Relaxed structures: Al0.75Ga0.25As0.25Sb0.75/InP on InP(001)

Each layer is strained to the substrate's lattice, and an alloy is one quasirandom cell.

A superlattice of the two layers (Al16As5Ga8In24P24Sb19), relaxed in r2SCAN:
96
Lattice="8.3226 0 0 0 8.3226 0 0 0 36.1387" pbc="T T T"
Al 4.166 4.153 0.686
Al 0.094 0.005 0.776
Ga 4.088 0.003 0.795
Ga 8.318 4.156 0.764
As 2.085 0.005 2.246
Sb 2.102 4.158 2.281
Sb 6.22 4.154 2.327
Sb 6.244 8.32 2.277
Ga 2.092 1.981 3.734
Al 2.096 6.359 3.73
Ga 6.223 2.045 3.872
Al 6.22 6.268 3.889
Sb 0.04 2.036 5.353
Sb 4.112 2.036 5.414
Sb 0.048 6.289 5.369
Sb 4.106 6.287 5.437
Al 0.02 4.159 6.886
Al 0.105 0.004 7.012
Al 4.138 4.156 6.971
Al 4.041 0.005 7.098
As 2.029 0.001 8.54
Sb 6.276 0.003 8.517
Sb 2.04 4.158 8.538
Sb 6.279 4.16 8.527
Al 1.972 1.977 10.016
Al 1.972 6.344 10.016
Al 6.361 2.06 10.128
Al 6.361 6.264 10.128
As 0.046 2.045 11.549
Sb 4.128 2.029 11.537
Sb 4.128 6.29 11.543
As 0.046 6.279 11.552
Ga 0.048 4.157 12.896
Al 0.089 0.005 12.988
Al 4.137 4.155 13.045
Ga 4.069 0.003 13.18
As 2.025 0.006 14.55
Sb 6.296 4.161 14.517
Sb 2.04 4.162 14.582
Sb 6.282 8.321 14.568
Ga 2.042 1.977 16.044
Al 2.044 6.366 16.044
Ga 6.27 2.09 16.116
Al 6.272 6.23 16.14
Sb 4.139 2.064 17.607
Sb 4.131 6.257 17.628
Sb 0.015 2.059 17.677
Sb 0.026 6.264 17.7
In 4.131 4.154 19.42
In 4.167 0.006 19.452
In 8.314 0.007 19.509
In 0.028 4.155 19.466
P 2.095 0.004 20.94
P 6.225 0.003 20.948
P 2.093 4.159 20.944
P 6.229 4.16 20.891
In 2.087 2.08 22.416
In 6.233 2.096 22.401
In 2.087 6.244 22.411
In 6.233 6.228 22.396
P 4.164 2.085 23.884
P 8.318 2.084 23.868
P 4.164 6.239 23.88
P 8.318 6.239 23.864
In 4.163 0 25.347
In 8.32 0 25.337
In 0 4.162 25.342
In 4.161 4.163 25.353
P 2.077 0 26.813
P 6.244 0 26.813
P 2.077 4.162 26.814
P 6.244 4.162 26.813
In 2.08 2.083 28.286
In 6.243 2.081 28.281
In 2.08 6.24 28.285
In 6.243 6.242 28.281
P 4.164 2.084 29.753
P 8.32 2.084 29.754
P 4.164 6.239 29.751
P 8.32 6.238 29.753
In 4.161 -0.001 31.216
In 4.175 4.162 31.23
In 8.31 4.162 31.23
In 0.001 8.322 31.213
P 2.081 4.162 32.678
P 6.243 4.162 32.728
P 2.078 8.32 32.681
P 6.245 8.32 32.681
In 2.077 2.083 34.141
In 2.078 6.238 34.147
In 6.248 2.055 34.175
In 6.248 6.266 34.18
P 4.147 2.057 35.635
P 4.147 6.26 35.644
P 0.018 2.071 35.653
P 0.018 6.251 35.662
